Relaxed structures from a DFT study of interstitial Li at the double Shockley stacking fault (6,2) on (0001) in SiC (P63mc); 4H polytype

They can include metastable forms, forms that only their symmetry keeps from distorting, and reference structures, such as a clean host or a free molecule. Many lattices were held, and may come from another functional. Learned potentials proposed many of the starting structures, and made any amorphous part.

A periodic cell with the fault and a point defect at one site (144 C, 1 Li and 144 Si atoms, charge +1), relaxed in r2SCAN:
289
Lattice="9.2277 -5.3276 0 0 10.6552 0 -1.538 0.8879 30.1994" pbc="T T T"
Si 4.616 -2.664 0.011
Si 7.692 -2.664 0.011
Si 0.002 0 0.011
Si 3.078 0 0.011
Si 6.154 0 0.011
Si 1.54 2.664 0.011
Si 4.616 2.664 0.011
Si 7.692 2.664 0.011
Si 0.002 5.328 0.011
Si 3.078 5.328 0.011
Si 6.154 5.328 0.011
Si 1.54 7.992 0.011
C 4.617 -2.664 1.896
C 7.693 -2.664 1.896
C 0.003 0 1.896
C 3.079 0 1.896
C 6.155 0 1.896
C 1.541 2.663 1.896
C 4.617 2.663 1.896
C 7.693 2.663 1.896
C 0.003 5.327 1.896
C 3.079 5.327 1.896
C 6.155 5.327 1.896
C 1.541 7.991 1.896
Si 7.693 -4.44 2.526
Si 3.079 -1.776 2.526
Si 6.155 -1.776 2.526
Si 1.541 0.888 2.526
Si 4.617 0.888 2.526
Si 7.693 0.888 2.526
Si 0.003 3.551 2.526
Si 3.079 3.551 2.526
Si 6.155 3.551 2.526
Si 1.541 6.215 2.526
Si 4.617 6.215 2.526
Si 0.003 8.879 2.526
C 7.693 -4.441 4.419
C 3.079 -1.777 4.419
C 6.155 -1.777 4.419
C 1.541 0.887 4.419
C 4.617 0.887 4.419
C 7.693 0.887 4.419
C 0.003 3.551 4.419
C 3.079 3.551 4.419
C 6.155 3.551 4.419
C 1.541 6.215 4.419
C 4.617 6.215 4.419
C 0.003 8.879 4.419
Si 4.617 -2.665 5.039
Si 7.693 -2.665 5.039
Si 0.003 -0.001 5.04
Si 3.079 -0.001 5.039
Si 6.155 -0.001 5.039
Si 1.541 2.663 5.04
Si 4.617 2.663 5.039
Si 7.693 2.663 5.039
Si 0.003 5.327 5.039
Si 3.079 5.327 5.039
Si 6.155 5.327 5.039
Si 1.541 7.991 5.039
C 4.616 -2.664 6.929
C 7.692 -2.665 6.929
C 0.002 -0.001 6.929
C 3.078 -0.001 6.929
C 6.154 -0.001 6.929
C 1.54 2.663 6.929
C 4.616 2.663 6.929
C 7.692 2.663 6.929
C 0.002 5.327 6.929
C 3.078 5.327 6.929
C 6.154 5.327 6.929
C 1.54 7.991 6.929
Si 6.154 -3.553 7.554
Si 1.54 -0.888 7.554
Si 4.616 -0.889 7.554
Si 7.692 -0.889 7.554
Si 0.002 1.775 7.555
Si 3.078 1.775 7.555
Si 6.154 1.775 7.554
Si 1.54 4.439 7.554
Si 4.616 4.439 7.554
Si 7.692 4.439 7.554
Si 0.002 7.103 7.554
Si 3.078 7.103 7.554
C 6.153 -3.553 9.451
C 1.539 -0.888 9.452
C 4.615 -0.888 9.452
C 7.691 -0.888 9.451
C 0.001 1.776 9.453
C 3.077 1.775 9.453
C 6.152 1.775 9.451
C 1.539 4.44 9.452
C 4.614 4.439 9.451
C 7.69 4.439 9.452
C 0.001 7.104 9.451
C 3.077 7.104 9.451
Si 4.616 -2.665 10.067
Si 7.69 -2.664 10.067
Si 0.001 -0.001 10.068
Si 3.077 -0.001 10.068
Si 6.154 -0.001 10.067
Si 1.539 2.664 10.068
Si 4.615 2.664 10.068
Si 7.689 2.663 10.067
Si 0.001 5.329 10.067
Si 3.077 5.329 10.067
Si 6.151 5.326 10.067
Si 1.539 7.99 10.067
C 4.617 -2.666 11.96
C 7.69 -2.664 11.962
C 3.078 -0.001 11.965
C 6.155 -0.002 11.96
C 1.539 2.665 11.965
C 4.615 2.663 11.962
C 7.688 2.662 11.96
C 0.001 5.33 11.96
C 3.076 5.33 11.96
C 6.15 5.325 11.96
C 1.539 7.99 11.962
C 0 10.654 11.965
Si 6.153 -1.777 12.583
Si 1.539 0.887 12.574
Si 4.621 0.886 12.574
Si 7.69 0.887 12.583
Si -0.001 3.557 12.574
Si 3.079 3.557 12.574
Si 6.152 3.551 12.584
Si 1.538 6.215 12.583
Si 4.614 6.215 12.583
Si 7.684 6.213 12.574
Si -0.004 8.874 12.574
Si 3.081 8.874 12.574
C 6.151 -1.776 14.479
C 1.538 0.887 14.474
C 4.631 0.884 14.47
C 7.69 0.887 14.478
C -0.005 3.567 14.47
C 3.082 3.567 14.47
C 6.153 3.551 14.479
C 1.538 6.214 14.479
C 4.614 6.215 14.478
C 7.673 6.211 14.47
C -0.011 8.865 14.47
C 3.088 8.865 14.47
Si 4.618 -0.891 15.104
Si 7.682 -0.881 15.106
Si -0.06 1.81 15.056
Si 3.136 1.809 15.056
Si 6.163 1.777 15.105
Si 1.538 4.443 15.104
Si 4.622 4.447 15.105
Si 7.687 4.437 15.104
Si -0.003 7.092 15.106
Si 3.079 7.092 15.106
Si 6.141 7.105 15.106
Si 1.538 9.697 15.056
Li 1.536 0.885 16.366
C 4.631 -0.899 16.996
C 7.695 -0.889 16.995
C -0.005 1.778 16.999
C 3.079 1.777 16.999
C 6.149 1.771 16.995
C 4.608 4.438 16.995
C 7.672 4.429 16.996
C 1.538 4.459 16.996
C -0.002 7.108 16.995
C 3.078 7.108 16.995
C 6.155 7.098 16.995
C 1.538 9.761 16.999
Si 7.682 -2.66 17.633
Si 6.162 -0.002 17.632
Si 4.621 2.668 17.632
Si 7.683 2.654 17.632
Si -0.004 5.337 17.632
Si 3.08 5.337 17.632
Si 6.141 5.326 17.632
Si 1.538 7.982 17.633
Si 4.62 7.982 17.632
Si 3.135 -0.035 17.678
Si 1.538 2.732 17.678
Si -0.06 10.62 17.678
C 4.615 -2.665 19.514
C 7.691 -2.665 19.514
C 3.081 -0.003 19.533
C 6.153 0 19.514
C 1.538 2.671 19.533
C 4.612 2.663 19.514
C 7.688 2.663 19.514
C -0.001 5.329 19.514
C 3.076 5.329 19.514
C 6.15 5.327 19.514
C 1.538 7.993 19.514
C -0.007 10.652 19.534
Si 6.151 -1.776 20.149
Si 6.152 3.552 20.149
Si 1.538 6.215 20.149
Si 1.537 0.888 20.154
Si 4.622 0.89 20.157
Si 7.689 0.888 20.15
Si -0.007 3.558 20.157
Si 3.082 3.558 20.157
Si 4.614 6.216 20.15
Si 7.68 6.218 20.157
Si -0.002 8.87 20.157
Si 3.078 8.87 20.157
C 7.688 -4.438 22.032
C 6.152 -1.775 22.029
C 1.538 0.889 22.029
C 4.615 0.889 22.032
C 7.69 0.889 22.03
C -0.002 3.554 22.032
C 3.077 3.553 22.032
C 6.151 3.552 22.029
C 1.538 6.216 22.029
C 4.614 6.216 22.03
C 0 8.878 22.032
C 3.076 8.878 22.032
Si 6.15 -3.55 22.668
Si 1.538 -0.888 22.668
Si 4.614 -0.888 22.668
Si 7.688 -0.886 22.668
Si -0.001 1.777 22.668
Si 3.077 1.777 22.668
Si 6.153 1.777 22.668
Si 1.538 4.441 22.668
Si 4.615 4.441 22.668
Si 7.689 4.44 22.668
Si 0 7.102 22.668
Si 3.076 7.102 22.668
C 6.151 -3.55 24.554
C 1.538 -0.887 24.553
C 4.614 -0.887 24.553
C 7.689 -0.887 24.554
C 0 1.777 24.553
C 3.076 1.777 24.553
C 6.152 1.777 24.554
C 1.538 4.441 24.553
C 4.614 4.441 24.554
C 7.69 4.441 24.553
C 0 7.104 24.554
C 3.076 7.104 24.554
Si 7.689 -4.439 25.182
Si 3.076 -1.775 25.182
Si 6.152 -1.775 25.183
Si 1.538 0.889 25.182
Si 4.614 0.889 25.182
Si 7.69 0.889 25.183
Si 0 3.553 25.182
Si 3.076 3.553 25.182
Si 6.152 3.553 25.183
Si 1.538 6.216 25.183
Si 4.614 6.216 25.183
Si 0 8.88 25.182
C 7.691 -4.439 27.063
C 3.077 -1.775 27.063
C 6.153 -1.775 27.063
C 1.539 0.889 27.063
C 4.615 0.889 27.063
C 7.691 0.889 27.064
C 0.001 3.552 27.063
C 3.077 3.552 27.063
C 6.153 3.552 27.063
C 1.539 6.216 27.064
C 4.615 6.216 27.063
C 0.001 8.88 27.063
Si 4.615 -2.663 27.697
Si 7.691 -2.663 27.697
Si 0.001 0.001 27.697
Si 3.077 0.001 27.697
Si 6.153 0.001 27.697
Si 1.539 2.664 27.697
Si 4.615 2.664 27.697
Si 7.691 2.664 27.697
Si 0.001 5.328 27.697
Si 3.077 5.328 27.697
Si 6.153 5.328 27.697
Si 1.539 7.992 27.697
C 4.616 -2.663 29.586
C 7.692 -2.664 29.586
C 0.002 0 29.586
C 3.078 0 29.586
C 6.154 0 29.586
C 1.54 2.664 29.586
C 4.616 2.664 29.586
C 7.692 2.664 29.586
C 0.002 5.328 29.586
C 3.078 5.328 29.586
C 6.154 5.328 29.586
C 1.54 7.992 29.586

A periodic cell with the fault and a point defect at one site (144 C, 1 Li and 144 Si atoms, charge +1), relaxed in r2SCAN:
289
Lattice="9.2277 -5.3276 0 0 10.6552 0 -1.538 0.8879 30.1994" pbc="T T T"
Si 7.685 -2.66 0.019
Si 6.161 0 0.019
Si 9.225 0.008 0.019
Si 4.621 2.668 0.019
Si 7.686 2.658 0.019
Si 3.08 5.336 0.019
Si 6.144 5.328 0.019
Si 1.539 7.986 0.019
Si 4.62 7.986 0.019
Si 3.125 -0.027 0.053
Si 1.539 2.72 0.053
Si 9.181 5.301 0.053
C 4.616 -2.664 1.899
C 7.693 -2.664 1.898
C 3.081 -0.001 1.911
C 6.154 0.001 1.899
C 1.539 2.669 1.911
C 4.613 2.664 1.898
C 7.69 2.663 1.899
C 0.001 5.33 1.899
C 3.078 5.33 1.899
C 6.151 5.328 1.899
C 1.539 7.994 1.898
C -0.002 10.654 1.911
Si 7.684 -4.437 2.544
Si 6.153 -1.775 2.538
Si 1.539 0.889 2.542
Si 4.622 0.891 2.545
Si 7.691 0.889 2.54
Si -0.004 3.557 2.544
Si 3.082 3.558 2.544
Si 6.153 3.552 2.539
Si 1.539 6.216 2.539
Si 4.615 6.216 2.54
Si -0.001 8.873 2.544
Si 3.079 8.873 2.545
C 7.689 -4.439 4.427
C 3.077 -1.776 4.427
C 6.153 -1.775 4.424
C 1.538 0.889 4.424
C 4.615 0.889 4.427
C 7.69 0.889 4.425
C 0 3.553 4.427
C 3.077 3.553 4.427
C 6.152 3.552 4.424
C 1.538 6.217 4.424
C 4.614 6.216 4.425
C 0 8.879 4.427
Si 4.615 -2.664 5.057
Si 7.689 -2.663 5.058
Si 0 0 5.057
Si 3.077 0 5.057
Si 6.153 0 5.057
Si 1.538 2.665 5.057
Si 4.615 2.665 5.058
Si 7.689 2.664 5.057
Si 0 5.329 5.057
Si 3.076 5.329 5.057
Si 6.151 5.328 5.057
Si 1.538 7.991 5.058
C 4.614 -2.663 6.936
C 7.689 -2.663 6.937
C 0 0.001 6.936
C 3.076 0.001 6.936
C 6.152 0.001 6.936
C 1.538 2.664 6.936
C 4.614 2.665 6.937
C 7.689 2.665 6.936
C 0 5.329 6.936
C 3.076 5.329 6.936
C 6.152 5.328 6.936
C 1.538 7.992 6.937
Si 6.152 -3.551 7.572
Si 1.538 -0.887 7.572
Si 4.614 -0.887 7.572
Si 7.69 -0.887 7.572
Si 0 1.777 7.572
Si 3.076 1.777 7.572
Si 6.152 1.776 7.572
Si 1.538 4.441 7.572
Si 4.614 4.441 7.572
Si 7.69 4.44 7.572
Si 0 7.104 7.572
Si 3.076 7.104 7.572
C 6.152 -3.551 9.46
C 1.538 -0.887 9.46
C 4.613 -0.887 9.459
C 7.69 -0.887 9.46
C 0 1.777 9.46
C 3.076 1.777 9.46
C 6.152 1.777 9.46
C 1.538 4.44 9.459
C 4.614 4.44 9.46
C 7.69 4.441 9.459
C 0 7.104 9.46
C 3.076 7.104 9.46
Si 4.614 -2.663 10.087
Si 7.69 -2.663 10.087
Si 0 0.001 10.087
Si 3.076 0.001 10.087
Si 6.151 0.001 10.087
Si 1.538 2.664 10.087
Si 4.614 2.664 10.087
Si 7.69 2.665 10.087
Si 0 5.328 10.087
Si 3.076 5.328 10.087
Si 6.152 5.328 10.087
Si 1.538 7.992 10.087
C 4.614 -2.663 11.97
C 7.69 -2.663 11.971
C 0 0.001 11.971
C 3.076 0 11.971
C 6.152 0 11.97
C 1.538 2.664 11.971
C 4.614 2.664 11.971
C 7.69 2.664 11.971
C 0 5.328 11.971
C 3.076 5.328 11.971
C 6.152 5.328 11.971
C 1.538 7.992 11.971
Si 7.69 -4.439 12.598
Si 3.076 -1.776 12.598
Si 6.152 -1.776 12.597
Si 1.538 0.888 12.598
Si 4.614 0.888 12.598
Si 7.69 0.888 12.597
Si 0 3.552 12.598
Si 3.076 3.552 12.598
Si 6.152 3.552 12.598
Si 1.538 6.216 12.598
Si 4.614 6.216 12.597
Si 0 8.88 12.598
C 7.69 -4.439 14.484
C 3.076 -1.776 14.484
C 6.152 -1.776 14.484
C 1.538 0.888 14.484
C 4.614 0.888 14.484
C 7.69 0.888 14.484
C 0 3.552 14.484
C 3.076 3.552 14.484
C 6.152 3.552 14.484
C 1.538 6.216 14.484
C 4.614 6.216 14.484
C 0 8.88 14.484
Si 6.152 -3.551 15.108
Si 1.538 -0.888 15.109
Si 4.614 -0.888 15.108
Si 7.69 -0.887 15.108
Si 0 1.776 15.109
Si 3.076 1.776 15.108
Si 6.152 1.776 15.108
Si 1.538 4.44 15.108
Si 4.614 4.44 15.108
Si 7.69 4.44 15.109
Si 0 7.104 15.108
Si 3.076 7.104 15.108
C 6.153 -3.552 16.997
C 1.538 -0.888 16.997
C 4.614 -0.888 16.997
C 7.69 -0.888 16.997
C 0.001 1.776 16.998
C 3.076 1.776 16.997
C 6.153 1.776 16.997
C 1.539 4.44 16.997
C 4.615 4.44 16.997
C 7.691 4.44 16.997
C 0.001 7.103 16.997
C 3.076 7.104 16.997
Si 4.614 -2.664 17.619
Si 7.69 -2.664 17.62
Si 0.001 0 17.62
Si 3.076 0 17.62
Si 6.152 0 17.619
Si 1.539 2.664 17.62
Si 4.615 2.664 17.619
Si 7.691 2.664 17.619
Si 0.001 5.328 17.62
Si 3.077 5.328 17.619
Si 6.153 5.328 17.62
Si 1.538 7.991 17.619
C 4.614 -2.663 19.51
C 7.69 -2.663 19.511
C 0 0 19.511
C 3.076 0.001 19.511
C 6.152 0 19.51
C 1.538 2.664 19.511
C 4.614 2.665 19.51
C 7.69 2.664 19.511
C 0 5.328 19.511
C 3.077 5.328 19.51
C 6.152 5.328 19.511
C 1.538 7.991 19.51
Si 7.69 -4.439 20.131
Si 3.075 -1.775 20.13
Si 6.152 -1.775 20.131
Si 1.538 0.889 20.131
Si 4.614 0.889 20.13
Si 7.69 0.888 20.13
Si 0 3.552 20.131
Si 3.077 3.552 20.131
Si 6.153 3.552 20.13
Si 1.539 6.215 20.13
Si 4.614 6.217 20.13
Si 0 8.879 20.131
C 7.69 -4.439 22.024
C 3.075 -1.775 22.022
C 6.151 -1.774 22.024
C 1.538 0.889 22.024
C 4.614 0.89 22.022
C 7.689 0.888 22.023
C 0 3.552 22.024
C 3.077 3.553 22.024
C 6.154 3.552 22.022
C 1.539 6.215 22.022
C 4.614 6.218 22.022
C 0 8.879 22.024
Si 6.152 -3.551 22.646
Si 1.538 -0.887 22.646
Si 4.611 -0.885 22.644
Si 7.69 -0.887 22.646
Si 0 1.777 22.647
Si 3.076 1.777 22.646
Si 6.152 1.777 22.647
Si 1.538 4.44 22.646
Si 4.617 4.442 22.643
Si 7.69 4.44 22.646
Si 0 7.101 22.644
Si 3.076 7.104 22.647
C 6.152 -3.549 24.548
C 1.536 -0.887 24.547
C 4.606 -0.882 24.541
C 7.689 -0.888 24.548
C 0 1.777 24.547
C 3.075 1.779 24.547
C 6.152 1.777 24.547
C 1.539 4.439 24.547
C 4.621 4.445 24.54
C 7.691 4.441 24.547
C 0 7.096 24.541
C 3.076 7.105 24.547
Si 6.14 -1.768 25.146
Si 3.087 3.559 25.145
Si 0 8.868 25.145
Si 7.691 -4.438 25.161
Si 3.074 -1.775 25.164
Si 1.537 0.89 25.161
Si 4.613 0.891 25.164
Si 7.689 0.887 25.164
Si 0 3.551 25.161
Si 6.154 3.552 25.164
Si 1.539 6.215 25.164
Si 4.614 6.219 25.164
C 6.114 -1.752 27.038
C 3.116 3.576 27.037
C 0 8.836 27.037
C 7.697 -4.434 27.067
C 3.069 -1.773 27.057
C 1.531 0.894 27.067
C 4.609 0.895 27.057
C 7.688 0.881 27.057
C 0.001 3.544 27.068
C 6.16 3.554 27.057
C 1.541 6.209 27.058
C 4.62 6.223 27.057
Si 7.613 -2.618 27.634
Si 1.617 2.71 27.633
Si 0 10.567 27.634
Si 3.078 0 27.693
Si 6.144 0.014 27.69
Si 4.631 2.666 27.69
Si 7.683 2.651 27.69
Si 0.001 5.331 27.693
Si 3.085 5.342 27.69
Si 6.15 5.327 27.693
Si 1.546 7.979 27.69
Si 4.599 7.994 27.69
Li 0.005 1.777 28.787
C 4.618 -2.666 29.583
C 7.688 -2.661 29.578
C 3.092 -0.008 29.586
C 6.157 0 29.583
C 1.543 2.667 29.578
C 4.612 2.662 29.583
C 7.689 2.669 29.583
C 0.001 5.346 29.587
C 3.072 5.328 29.583
C 6.138 5.32 29.586
C 1.54 7.997 29.583
C 0.001 10.652 29.578

A periodic cell with the fault and a point defect at one site (144 C, 1 Li and 144 Si atoms, charge +1), relaxed in r2SCAN:
289
Lattice="9.2277 -5.3276 0 0 10.6552 0 -1.538 0.8879 30.1994" pbc="T T T"
Si 4.614 -2.665 0.008
Si 7.69 -2.665 0.008
Si 0.001 -0.001 0.008
Si 3.076 -0.001 0.008
Si 6.152 -0.001 0.008
Si 1.538 2.663 0.008
Si 4.614 2.663 0.008
Si 7.69 2.663 0.008
Si 0 5.327 0.008
Si 3.076 5.327 0.008
Si 6.152 5.327 0.008
Si 1.538 7.991 0.008
C 4.615 -2.665 1.895
C 7.691 -2.665 1.895
C 0.001 -0.001 1.895
C 3.077 -0.001 1.895
C 6.153 -0.001 1.895
C 1.539 2.663 1.896
C 4.614 2.663 1.895
C 7.691 2.663 1.895
C 0.001 5.326 1.895
C 3.077 5.326 1.895
C 6.153 5.327 1.895
C 1.539 7.99 1.895
Si 7.691 -4.441 2.523
Si 3.077 -1.777 2.523
Si 6.153 -1.777 2.523
Si 1.539 0.887 2.523
Si 4.615 0.887 2.523
Si 7.691 0.887 2.523
Si 0.001 3.551 2.523
Si 3.077 3.551 2.523
Si 6.152 3.551 2.523
Si 1.539 6.214 2.523
Si 4.614 6.214 2.523
Si 0.001 8.878 2.523
C 7.69 -4.441 4.418
C 3.077 -1.777 4.418
C 6.153 -1.777 4.418
C 1.539 0.887 4.419
C 4.615 0.887 4.418
C 7.691 0.887 4.418
C 0.001 3.551 4.419
C 3.077 3.551 4.419
C 6.152 3.551 4.418
C 1.539 6.215 4.418
C 4.614 6.214 4.418
C 0.001 8.879 4.418
Si 4.615 -2.665 5.035
Si 7.69 -2.665 5.036
Si 0 -0.001 5.036
Si 3.077 -0.001 5.036
Si 6.153 -0.001 5.036
Si 1.539 2.663 5.037
Si 4.615 2.663 5.036
Si 7.69 2.663 5.035
Si 0.001 5.327 5.036
Si 3.076 5.327 5.036
Si 6.152 5.327 5.036
Si 1.539 7.991 5.036
C 4.614 -2.665 6.926
C 7.69 -2.665 6.929
C 0 -0.001 6.929
C 3.077 -0.001 6.929
C 6.153 -0.001 6.927
C 1.538 2.663 6.93
C 4.615 2.663 6.929
C 7.69 2.663 6.926
C 0 5.327 6.929
C 3.076 5.327 6.929
C 6.152 5.327 6.927
C 1.539 7.991 6.927
Si 1.538 -0.889 7.551
Si 4.616 -0.889 7.55
Si 7.69 -0.888 7.551
Si 0 1.775 7.552
Si 3.077 1.775 7.551
Si 6.154 1.774 7.55
Si 1.538 4.44 7.551
Si 4.615 4.439 7.551
Si 7.689 4.438 7.55
Si 0.001 7.105 7.55
Si 3.076 7.105 7.551
Si 6.151 7.102 7.551
C 4.617 -0.89 9.449
C 6.155 1.773 9.449
C 7.687 4.438 9.449
C 0.001 7.107 9.449
C 3.076 7.107 9.449
C 6.149 7.101 9.449
C 1.538 -0.888 9.451
C 7.69 -0.888 9.451
C -0.001 1.775 9.453
C 3.078 1.775 9.453
C 1.538 4.441 9.453
C 4.614 4.44 9.451
Si 4.614 -2.664 10.069
Si 7.683 -2.666 10.06
Si 3.081 -0.005 10.06
Si 6.153 -0.001 10.07
Si 1.538 2.663 10.059
Si 4.621 2.662 10.06
Si 7.69 2.663 10.069
Si -0.002 5.334 10.06
Si 3.078 5.334 10.06
Si 6.152 5.327 10.07
Si 1.538 7.991 10.07
Si -0.004 10.65 10.06
C 4.615 -2.664 11.963
C 7.673 -2.667 11.955
C 3.089 -0.014 11.955
C 6.152 0 11.965
C 1.539 2.663 11.959
C 4.632 2.66 11.955
C 7.691 2.663 11.963
C -0.005 5.344 11.955
C 3.083 5.344 11.955
C 6.154 5.328 11.965
C 1.539 7.99 11.965
C -0.011 10.641 11.955
Si 1.539 0.818 12.541
Si -0.058 3.586 12.542
Si 3.137 3.586 12.541
Si 6.142 -1.774 12.592
Si 4.619 0.885 12.59
Si 7.683 0.895 12.592
Si 6.164 3.554 12.591
Si 1.539 6.219 12.59
Si 4.622 6.223 12.592
Si 7.687 6.213 12.59
Si -0.002 8.869 12.592
Si 3.08 8.868 12.591
Li 1.541 2.663 13.849
C 3.08 -1.771 14.481
C 6.157 -1.781 14.481
C 1.54 0.883 14.484
C 4.633 0.877 14.482
C 7.697 0.887 14.481
C 6.151 3.547 14.481
C -0.002 3.554 14.484
C 3.082 3.554 14.484
C 1.54 6.236 14.482
C 4.61 6.215 14.481
C 7.674 6.205 14.482
C -0.001 8.884 14.481
Si 4.622 -0.897 15.118
Si 7.684 -0.884 15.119
Si 6.164 1.774 15.118
Si 4.624 4.444 15.119
Si 7.685 4.431 15.118
Si -0.003 7.113 15.118
Si 3.082 7.113 15.118
Si 6.143 7.102 15.118
Si 1.54 9.758 15.119
Si -0.058 1.741 15.163
Si 3.138 1.741 15.164
Si 1.54 4.508 15.163
C 6.152 -3.553 17.001
C 1.54 -0.887 17
C 4.617 -0.89 17.001
C 7.693 -0.889 17
C -0.004 1.772 17.019
C 3.084 1.772 17.019
C 6.155 1.775 17
C 1.54 4.446 17.019
C 4.614 4.439 17
C 7.691 4.438 17
C 0.001 7.105 17.001
C 3.078 7.105 17
Si 4.616 -2.664 17.637
Si 7.683 -2.662 17.643
Si 3.08 -0.009 17.643
Si 6.153 0 17.635
Si 1.54 2.663 17.64
Si 4.625 2.666 17.643
Si 7.692 2.663 17.637
Si -0.005 5.334 17.643
Si 3.084 5.334 17.643
Si 6.154 5.327 17.635
Si 1.54 7.991 17.635
Si 0 10.646 17.643
C 4.615 -2.664 19.517
C 7.69 -2.663 19.519
C 3.078 -0.002 19.519
C 6.153 0 19.516
C 1.54 2.664 19.516
C 4.617 2.664 19.519
C 7.691 2.664 19.517
C 0 5.329 19.519
C 3.079 5.329 19.52
C 6.153 5.327 19.516
C 1.539 7.991 19.516
C 0.001 10.653 19.519
Si 7.69 -4.44 20.15
Si 1.539 0.887 20.15
Si 4.616 0.887 20.15
Si 0 3.552 20.15
Si 3.078 3.552 20.15
Si 1.539 6.216 20.15
Si 6.152 -1.775 20.15
Si 7.69 0.889 20.15
Si 6.155 3.552 20.151
Si 4.617 6.216 20.15
Si 0.001 8.877 20.15
Si 3.077 8.877 20.151
C 7.69 -4.439 22.03
C 3.076 -1.776 22.03
C 6.152 -1.775 22.03
C 1.538 0.888 22.029
C 4.614 0.888 22.029
C 7.69 0.888 22.03
C 0.001 3.552 22.029
C 3.076 3.552 22.029
C 6.153 3.552 22.03
C 1.538 6.216 22.03
C 4.615 6.216 22.03
C 0.001 8.879 22.03
Si 6.152 -3.551 22.665
Si 1.538 -0.888 22.665
Si 4.614 -0.888 22.665
Si 7.69 -0.888 22.665
Si 0 1.776 22.665
Si 3.076 1.776 22.665
Si 6.152 1.776 22.665
Si 1.538 4.44 22.665
Si 4.615 4.44 22.665
Si 7.69 4.44 22.665
Si 0 7.104 22.665
Si 3.076 7.104 22.665
C 6.152 -3.551 24.553
C 1.538 -0.888 24.552
C 4.613 -0.888 24.553
C 7.689 -0.888 24.552
C 0 1.776 24.552
C 3.076 1.776 24.552
C 6.151 1.776 24.553
C 1.538 4.44 24.552
C 4.614 4.44 24.552
C 7.69 4.44 24.553
C 0 7.104 24.553
C 3.076 7.104 24.553
Si 7.69 -4.439 25.179
Si 3.076 -1.776 25.179
Si 6.152 -1.776 25.179
Si 1.538 0.888 25.179
Si 4.614 0.888 25.179
Si 7.69 0.888 25.179
Si 0 3.552 25.179
Si 3.076 3.552 25.179
Si 6.152 3.552 25.179
Si 1.538 6.216 25.179
Si 4.614 6.216 25.179
Si 0 8.88 25.179
C 7.69 -4.44 27.062
C 3.076 -1.776 27.062
C 6.152 -1.776 27.062
C 1.538 0.888 27.062
C 4.614 0.888 27.062
C 7.69 0.888 27.062
C 0 3.551 27.062
C 3.076 3.551 27.062
C 6.152 3.551 27.062
C 1.538 6.215 27.062
C 4.614 6.215 27.062
C 0 8.879 27.062
Si 4.614 -2.664 27.694
Si 7.69 -2.664 27.694
Si 0 0 27.694
Si 3.076 0 27.694
Si 6.152 0 27.694
Si 1.538 2.663 27.694
Si 4.614 2.663 27.694
Si 7.69 2.663 27.694
Si 0 5.327 27.694
Si 3.076 5.327 27.694
Si 6.152 5.327 27.694
Si 1.538 7.991 27.694
C 4.614 -2.665 29.585
C 7.69 -2.665 29.585
C 0 -0.001 29.585
C 3.076 -0.001 29.585
C 6.152 -0.001 29.585
C 1.538 2.663 29.585
C 4.614 2.663 29.585
C 7.69 2.663 29.585
C 0 5.327 29.585
C 3.076 5.327 29.585
C 6.152 5.327 29.585
C 1.538 7.991 29.585
